Relaxed surfaces of ZrHf2N4 (Pnma)

Miller indices refer to the conventional cell with roughly a = 9.7 Å, b = 3.2 Å, c = 10.8 Å. A slab's termination, or an adsorbate's site, needn't be the most stable one. Unless it was free, the lattice is the bulk crystal's, which may come from another functional.

A (001) slab (8 Hf, 16 N and 4 Zr atoms), relaxed in r2SCAN with the first 12 atoms held:
28
Lattice="3.1581 0 0 0 9.2008 0 0 0 25.3408" pbc="T T F"
N 0.79 8.503 10.837
Hf 2.369 0.848 11.087
Hf 0.79 3.942 11.128
Zr 2.369 6.925 11.562
N 0.79 2.053 12.086
N 2.369 4.619 12.241
N 2.369 0.019 13.1
N 0.79 6.654 13.255
Zr 2.369 2.324 13.779
Hf 0.79 8.542 14.213
Hf 2.369 5.448 14.253
N 0.79 3.903 14.504
N 0.79 4.13 7.638
N 2.369 7.15 7.902
Zr 0.79 2.28 8.437
Hf 2.369 5.201 8.493
N 2.369 0.71 8.6
Hf 0.79 8.16 8.672
N 2.369 3.064 9.798
N 0.79 5.916 10.099
N 0.79 1.315 15.242
N 2.369 7.665 15.543
Hf 0.79 3.559 16.669
N 2.369 5.31 16.741
Hf 2.369 0.6 16.847
Zr 0.79 6.88 16.904
N 2.369 2.549 17.439
N 0.79 8.73 17.703
